Relaxed structures: P63mc MoN(10-10) on P-4m2 InGaP2(001) [zincblende (100)]

1 cell of MoN(10-10) on 2 of InGaP2(001), with [1-210] along [110]; the film is strained by +0.0% and −1.7% in the plane and +1.5% along its normal. The learned potential PET-MAD placed the film on the substrate, for up to three pairs of terminations. DFT then relaxed up to 6 Å on each side of the interface, with the rest of the substrate held and the rest of the film rigid, and the same atoms of each slab alone.

The interface (8 Ga, 8 In, 24 Mo, 24 N and 16 P atoms), relaxed in r2SCAN+rVV10:
80
Lattice="3.9847 3.9847 0 -3.9847 3.9847 0 0 0 50.4" pbc="T T F"
In -0.005 0.008 7.149
P -0.003 2.363 7.485
P -0.003 5.621 7.486
Ga 1.988 1.993 8.877
Ga 1.987 5.978 8.876
P -2.006 3.985 10.209
P 2.007 3.985 10.209
In 0 0 11.756
In 0 3.985 11.756
P 0 1.992 13.304
P 0 5.977 13.304
Ga -1.992 1.992 14.611
Ga 1.992 1.992 14.611
P -1.992 3.985 15.917
P 1.992 3.985 15.917
In 0 0 17.465
In 0 3.985 17.465
P 0 1.992 19.013
P 0 5.977 19.013
Ga -1.992 1.992 20.32
Ga 1.992 1.992 20.32
P -1.992 3.985 21.626
P 1.992 3.985 21.626
In 0 0 23.174
In 0 3.985 23.174
P -0.002 1.997 24.672
P -0.024 5.981 24.837
Ga 2.073 5.252 25.838
Ga 1.88 2.779 25.864
In -2.121 4 27.17
P -0.822 1.277 28.071
P 0.772 2.789 28.085
N -2 4.004 29.399
N -0.099 6.088 29.439
Mo 0.038 4.158 30.085
Mo 1.854 5.958 30.089
Mo 0.013 0.052 30.21
Mo 1.923 1.98 30.196
N -0.11 2.111 30.946
N 1.962 4.024 30.929
N -2.967 3.004 31.827
N -1.009 4.986 31.809
Mo 0.955 1.03 32.468
Mo 2.961 3.059 32.481
Mo -0.985 3.056 32.688
Mo 0.925 5.005 32.67
N -0.974 0.976 33.451
N 1.051 2.96 33.469
N -2.099 4.111 34.256
N -0.063 6.042 34.269
Mo -1.988 2.075 34.953
Mo -0.072 3.994 34.978
Mo 3.913 3.996 35.224
Mo 1.997 2.076 35.251
N -0.085 2.071 35.972
N 1.881 4.119 35.971
N -2.945 2.949 36.741
N -0.961 4.933 36.776
Mo 0.948 0.991 37.48
Mo 2.999 3.022 37.484
Mo -1.045 2.982 37.765
Mo 1.006 5.015 37.759
N 1.007 2.97 38.483
N 3.015 4.949 38.518
N -2.067 4.049 39.281
N -0.097 6.074 39.281
Mo -0.032 4.061 40.076
Mo 1.915 6.003 40.088
Mo 0.009 0.034 40.229
Mo 1.951 1.982 40.218
N -0.066 2.055 40.944
N 1.954 4.011 40.936
N -1.042 5.02 41.965
N 0.982 6.985 41.996
Mo 0.905 1.058 42.488
Mo -0.915 2.977 42.518
Mo 2.926 3.075 42.487
Mo 1.005 4.896 42.501
N 0.969 3.01 43.272
N 2.915 5.049 43.25

The strained slab of P63mc MoN(10-10) alone (24 Mo and 24 N atoms), relaxed in r2SCAN+rVV10:
48
Lattice="3.9847 3.9847 0 -3.9847 3.9847 0 0 0 26.88" pbc="T T F"
N -2.02 4.031 6.54
N -0.117 6.112 6.511
Mo -0.053 4.215 7.274
Mo 1.783 6.049 7.283
Mo 0.026 0.075 7.361
Mo 1.933 1.984 7.358
N -0.111 2.122 7.789
N 1.964 4.028 7.87
N -3.033 3.049 8.898
N -1.039 5.04 8.891
Mo 0.919 1.093 9.594
Mo 2.913 3.075 9.587
Mo -1.044 3.064 9.691
Mo 0.932 5.05 9.732
N -0.997 1.012 10.532
N 1 3.005 10.549
N -2.119 4.134 11.315
N -0.08 6.066 11.338
Mo -2.011 2.103 12.03
Mo -0.096 4.021 12.055
Mo 1.974 2.104 12.328
Mo 3.889 4.023 12.302
N -0.109 2.098 13.049
N 1.857 4.147 13.049
N -2.969 2.977 13.818
N -0.985 4.961 13.853
Mo 0.924 1.019 14.557
Mo 2.975 3.05 14.562
Mo -1.069 3.01 14.842
Mo 0.983 5.043 14.836
N -0.993 0.992 15.595
N 0.983 2.998 15.56
N -2.091 4.077 16.358
N -0.121 6.102 16.359
Mo -0.056 4.088 17.154
Mo 1.891 6.03 17.166
Mo -0.015 0.062 17.306
Mo 1.927 2.009 17.295
N -0.09 2.083 18.022
N 1.93 4.039 18.013
N -1.066 5.047 19.043
N -3.027 3.028 19.074
Mo 0.881 1.085 19.565
Mo -0.939 3.004 19.595
Mo 2.902 3.103 19.564
Mo 0.981 4.924 19.578
N -1.093 1.092 20.328
N 0.945 3.038 20.349

The interface (8 Ga, 8 In, 24 Mo, 24 N and 16 P atoms), relaxed in r2SCAN+rVV10:
80
Lattice="3.9847 3.9847 0 -3.9847 3.9847 0 0 0 50.4" pbc="T T F"
Ga -1.991 5.976 7.111
P -1.991 3.791 7.197
P 1.992 4.178 7.197
In -0.001 3.982 8.837
In -0.001 7.968 8.836
P -0.002 1.989 10.396
P 0.003 5.975 10.396
Ga -1.992 1.992 11.693
Ga 1.992 1.992 11.693
P -1.992 3.985 13
P 1.992 3.985 13
In 0 0 14.548
In 0 3.985 14.548
P 0 1.992 16.096
P 0 5.977 16.096
Ga -1.992 1.992 17.402
Ga 1.992 1.992 17.402
P -1.992 3.985 18.709
P 1.992 3.985 18.709
In 0 0 20.257
In 0 3.985 20.257
P 0 1.992 21.805
P 0 5.977 21.805
Ga -1.992 1.992 23.112
Ga 1.992 1.992 23.112
P -1.996 4 24.377
P 1.984 3.961 24.475
In -0.045 3.726 25.973
In 0.023 7.8 25.984
P -0.627 1.771 27.553
Ga 1.132 6.564 27.927
P -0.59 4.96 28.12
N 0.065 1.805 29.156
N 2.214 3.708 29.524
Mo -1.909 5.657 29.976
Mo 0.238 3.796 30.215
Mo -3.731 3.852 30.164
Mo 2.104 5.62 30.255
N 0.105 5.796 30.944
N -1.825 3.77 30.972
N 1.235 2.663 31.809
N 3.165 4.758 31.861
Mo -0.774 2.817 32.518
Mo 1.12 4.683 32.503
Mo -2.878 4.696 32.736
Mo -0.766 6.774 32.694
N -0.775 4.7 33.499
N 1.247 6.634 33.477
N 0.129 1.79 34.32
N 2.094 3.798 34.257
Mo -1.809 5.764 34.996
Mo 0.145 7.698 34.991
Mo 0.184 3.772 35.27
Mo 2.136 5.705 35.277
N -1.888 3.795 35.982
N 0.11 5.796 36.017
N 1.28 2.655 36.785
N 3.216 4.673 36.787
Mo -0.764 2.77 37.505
Mo 1.155 4.686 37.53
Mo -2.828 4.686 37.776
Mo -0.763 6.755 37.803
N -0.788 4.703 38.525
N 1.26 6.65 38.532
N 0.132 1.8 39.303
N 2.123 3.787 39.317
Mo -1.845 5.747 40.12
Mo 0.172 7.75 40.111
Mo 0.196 3.724 40.247
Mo 2.197 5.714 40.256
N -1.829 3.756 40.973
N 0.16 5.749 40.968
N 1.163 2.757 42.001
N 3.192 4.717 42.018
Mo -0.875 2.768 42.514
Mo -2.688 4.698 42.543
Mo 1.157 4.8 42.511
Mo -0.772 6.615 42.538
N -0.805 4.727 43.3
N 1.14 6.764 43.28

The strained slab of P63mc MoN(10-10) alone (24 Mo and 24 N atoms), relaxed in r2SCAN+rVV10:
48
Lattice="3.9847 3.9847 0 -3.9847 3.9847 0 0 0 26.88" pbc="T T F"
N 0.115 1.843 6.512
N 2.196 3.75 6.538
Mo -3.813 3.924 7.278
Mo -1.964 5.772 7.276
Mo 0.25 3.767 7.358
Mo 2.176 5.695 7.358
N 0.126 5.817 7.754
N -1.793 3.754 7.876
N 1.182 2.764 8.894
N 3.181 4.758 8.891
Mo -0.836 2.79 9.588
Mo 1.153 4.795 9.589
Mo -2.806 4.772 9.733
Mo -0.824 6.756 9.683
N -0.752 4.715 10.539
N 1.219 6.702 10.538
N 2.113 3.83 11.293
N 0.14 1.82 11.351
Mo -1.797 5.797 12.042
Mo 0.157 7.731 12.037
Mo 0.196 3.805 12.316
Mo 2.148 5.738 12.322
N -1.876 3.828 13.028
N 0.122 5.83 13.063
N 1.292 2.688 13.831
N 3.228 4.706 13.833
Mo -0.752 2.803 14.55
Mo 1.167 4.719 14.576
Mo -2.816 4.719 14.822
Mo -0.751 6.788 14.849
N -0.776 4.736 15.571
N 1.272 6.683 15.578
N 0.144 1.833 16.349
N 2.135 3.82 16.363
Mo -1.833 5.78 17.166
Mo 0.184 7.783 17.157
Mo 0.208 3.757 17.293
Mo 2.209 5.747 17.302
N -1.817 3.789 18.018
N 0.172 5.782 18.014
N 1.176 2.79 19.047
N 3.204 4.75 19.064
Mo -0.863 2.801 19.56
Mo -2.676 4.731 19.588
Mo 1.169 4.833 19.557
Mo -0.759 6.648 19.584
N -0.793 4.76 20.346
N 1.152 6.797 20.326

The interface (8 Ga, 8 In, 24 Mo, 24 N and 16 P atoms), relaxed in r2SCAN+rVV10:
80
Lattice="3.9847 3.9847 0 -3.9847 3.9847 0 0 0 50.4" pbc="T T F"
Ga -1.991 5.976 7.022
P -1.991 3.791 7.109
P 1.992 4.178 7.109
In -0.001 3.982 8.749
In -0.001 7.968 8.747
P -0.002 1.989 10.308
P 0.003 5.975 10.308
Ga -1.992 1.992 11.605
Ga 1.992 1.992 11.605
P -1.992 3.985 12.911
P 1.992 3.985 12.911
In 0 0 14.459
In 0 3.985 14.459
P 0 1.992 16.008
P 0 5.977 16.008
Ga -1.992 1.992 17.314
Ga 1.992 1.992 17.314
P -1.992 3.985 18.62
P 1.992 3.985 18.62
In 0 0 20.169
In 0 3.985 20.169
P 0 1.992 21.717
P 0 5.977 21.717
Ga -1.992 1.992 23.023
Ga 1.992 1.992 23.023
P -1.935 3.962 24.329
P 1.933 4.005 24.329
In -0.002 0.007 25.77
In 0.003 3.971 26.017
P -0.282 6.095 27.447
P 0.284 1.855 27.483
Ga -1.987 2.044 27.708
N 0.075 4.069 29.543
N -2.034 2.207 29.591
Mo -0.069 5.993 30.214
Mo -0.056 2.159 30.342
Mo -1.845 4.197 30.294
Mo 1.973 4.199 30.399
N 0.05 0.103 30.858
N 1.965 2.183 30.96
N -1.035 3.188 31.886
N 0.976 5.168 31.909
Mo -0.961 1.172 32.585
Mo 0.975 3.115 32.595
Mo -3.002 3.156 32.727
Mo -1 5.145 32.763
N 2.912 3.226 33.538
N 0.937 1.226 33.569
N -1.919 2.093 34.33
N 0.018 4.126 34.351
Mo 0.033 6.183 35.045
Mo -2.034 4.114 35.07
Mo 0.034 2.199 35.343
Mo 1.953 4.114 35.316
N 0.028 0.116 36.064
N 2.076 2.082 36.063
N 0.907 5.225 36.833
N -1.094 3.225 36.868
Mo -1.051 1.149 37.572
Mo 0.98 3.2 37.576
Mo -3.045 3.141 37.857
Mo -1.012 5.192 37.851
N 0.928 1.208 38.575
N 2.907 3.217 38.61
N -1.978 2.119 39.373
N 0.047 4.089 39.373
Mo -1.966 4.154 40.168
Mo -0.024 6.101 40.18
Mo -0.061 2.152 40.31
Mo 1.976 4.195 40.321
N 0.013 0.136 41.036
N 1.969 2.155 41.028
N -1.007 3.144 42.058
N 0.958 5.168 42.088
Mo -0.985 1.106 42.58
Mo 1.033 3.128 42.579
Mo -3.05 3.271 42.61
Mo -1.131 5.191 42.593
N 3.007 3.117 43.342
N 0.968 1.17 43.364
